Relaxed point defects in SnSr3Te4 (Cmmm)

Each is one defect in a periodic cell, named by the atoms that it adds and removes. Nearby atoms may have rearranged, and its site needn't be the most stable one. Unless it was free, the lattice is the bulk crystal's, which may come from another functional.

Na in place of one Sr atom (NaSn6Sr17Te24, charge +1, atomic moments summing to 1.2 μB), relaxed in r2SCAN:
48
Lattice="-6.6442 4.7009 -9.3822 6.6442 4.7009 -9.3822 0 -9.4017 -9.3822" pbc="T T T"
Sn 0.074 0.026 -23.486
Sr -3.322 -2.343 -21.118
Te -0.004 -2.256 -21.062
Sr 3.313 -2.33 -21.136
Te 0.009 2.238 -21.055
Te -3.473 -4.679 -18.759
Sr -0.029 -4.694 -18.751
Te 3.426 -4.691 -18.773
Te 3.224 -0.001 -18.769
Sr 0.004 4.705 -18.757
Sn -6.575 -4.672 -18.744
Te -3.171 -0.027 -18.749
Sn -0.065 -0.03 -18.742
Te -6.596 -2.511 -16.475
Te -0.034 -2.165 -16.493
Te 0.008 2.198 -16.483
Te -0.002 7.185 -16.459
Na -3.32 -2.363 -16.419
Sr 3.33 -2.349 -16.417
Sr -3.321 2.327 -16.419
Sr 3.348 2.342 -16.421
Te -3.379 -4.678 -14.098
Sr -0.032 -4.681 -14.09
Te 3.327 -4.693 -14.083
Sr -6.605 -0.024 -14.078
Te -3.244 -0.02 -14.087
Sn -0.066 -0.029 -14.075
Te 3.305 -0.012 -14.069
Te -3.354 4.7 -14.087
Sr -0.001 4.695 -14.086
Te 3.35 4.699 -14.085
Te -0.003 -7.175 -11.682
Sr 3.323 -2.359 -11.723
Sr -3.309 -2.349 -11.749
Te 0.003 -2.279 -11.729
Sr -3.314 2.34 -11.731
Te -0.003 2.284 -11.724
Sr 3.316 2.341 -11.729
Sr 0.03 -4.71 -9.376
Te -3.275 0 -9.374
Sn -0.005 0.011 -9.385
Te 3.283 0.002 -9.373
Te 0.015 -2.304 -7.03
Te -0.006 2.292 -7.04
Sr -3.317 2.376 -7.036
Sr 3.305 2.361 -7.038
Sn 0.009 -0.01 -4.705
Te 0.005 -2.228 -2.298

Na in place of one Sr atom (NaSn6Sr17Te24, charge +3), relaxed in r2SCAN:
48
Lattice="-6.6442 4.7009 -9.3822 6.6442 4.7009 -9.3822 0 -9.4017 -9.3822" pbc="T T T"
Sn 0.129 -0.084 -23.32
Te -0.033 -2.253 -21.193
Sr 3.285 -2.264 -21.165
Sr -3.347 -2.247 -21.163
Te 0.022 2.255 -21.184
Te -3.174 0.009 -18.753
Sr -0.042 4.575 -18.754
Te 3.362 -4.662 -18.732
Te 3.449 -0.052 -18.721
Sn -0.028 0.08 -18.708
Sr -0.06 -4.561 -18.649
Te -3.502 -4.48 -18.612
Te -5.618 -3.252 -17.229
Te -0.106 7.159 -16.677
Te 0.066 -2.19 -16.354
Te 0.001 2.232 -16.405
Sr -3.326 2.346 -16.41
Sr 3.344 2.349 -16.425
Sr 3.253 -2.286 -16.345
Na -2.904 -1.99 -16.248
Sr -0.044 -4.655 -14.062
Te 3.323 -4.678 -14.107
Te -3.393 -4.638 -14.095
Te 3.388 0.004 -14.061
Sr -0.066 4.656 -14.078
Te 3.294 4.697 -14.051
Te -3.283 0.046 -14
Sn -0.058 -0.011 -14.046
Sr -6.588 0.101 -13.957
Te -3.428 4.699 -14.022
Te -0.058 -7.349 -11.667
Sr -3.3 -2.354 -11.683
Sr 3.336 -2.353 -11.717
Te 0.014 -2.266 -11.712
Sr -3.381 2.342 -11.695
Sr 3.144 2.297 -11.747
Te 6.548 2.501 -11.606
Te -0.131 2.436 -11.546
Sn 6.149 4.461 -9.599
Sr 0.139 -4.689 -9.44
Te -3.323 0.026 -9.355
Sn -0.036 -0.033 -9.383
Te 3.236 0.004 -9.377
Te 0.013 -2.359 -7.015
Sr -3.396 2.331 -6.974
Te -0.069 2.325 -7.017
Sr 3.236 2.286 -6.974
Sn -0.048 0.08 -4.833

Na in place of one Sr atom (NaSn6Sr17Te24, atomic moments summing to 0.6 μB), relaxed in r2SCAN:
48
Lattice="-6.6442 4.7009 -9.3822 6.6442 4.7009 -9.3822 0 -9.4017 -9.3822" pbc="T T T"
Sn 0.067 0.026 -23.463
Sr -3.312 -2.339 -21.096
Te -0.006 -2.302 -21.105
Sr 3.307 -2.331 -21.121
Te 0.011 2.282 -21.147
Te -3.458 -4.689 -18.755
Te 3.315 -0.008 -18.763
Sr 0.008 4.677 -18.778
Sn -6.572 -4.659 -18.716
Sr -0.024 -4.682 -18.744
Te -3.258 -0.024 -18.749
Sn -0.061 -0.04 -18.718
Te -6.602 -2.499 -16.475
Te 0.001 7.152 -16.48
Na -3.31 -2.356 -16.419
Sr 3.318 -2.352 -16.416
Te -0.025 -2.258 -16.411
Sr -3.306 2.311 -16.423
Te 0.01 2.273 -16.422
Sr 3.335 2.331 -16.424
Te -3.379 -4.695 -14.088
Sr -0.031 -4.681 -14.077
Te 3.334 -4.711 -14.074
Sn -0.063 -0.054 -14.111
Sr -6.602 -0.025 -14.092
Te -3.245 -0.021 -14.084
Te 3.307 -0.011 -14.071
Te -3.361 4.699 -14.079
Sr 0.001 4.69 -14.078
Te 3.361 4.697 -14.08
Te 0.001 -7.195 -11.674
Sr -3.317 -2.366 -11.747
Sr 3.335 -2.377 -11.72
Te 0.005 -2.273 -11.73
Sr -3.308 2.337 -11.735
Te 0 2.278 -11.714
Sr 3.317 2.339 -11.734
Sr 0.038 -4.712 -9.377
Te -3.273 -0.007 -9.379
Sn -0.002 -0.003 -9.39
Te 3.287 -0.006 -9.38
Te 3.424 4.699 -9.387
Te 0.014 -2.295 -7.024
Te -0.003 2.288 -7.038
Sr 3.312 2.349 -7.033
Sr -3.318 2.366 -7.032
Sn 0.012 -0.02 -4.705
Te 0.008 -2.227 -2.302
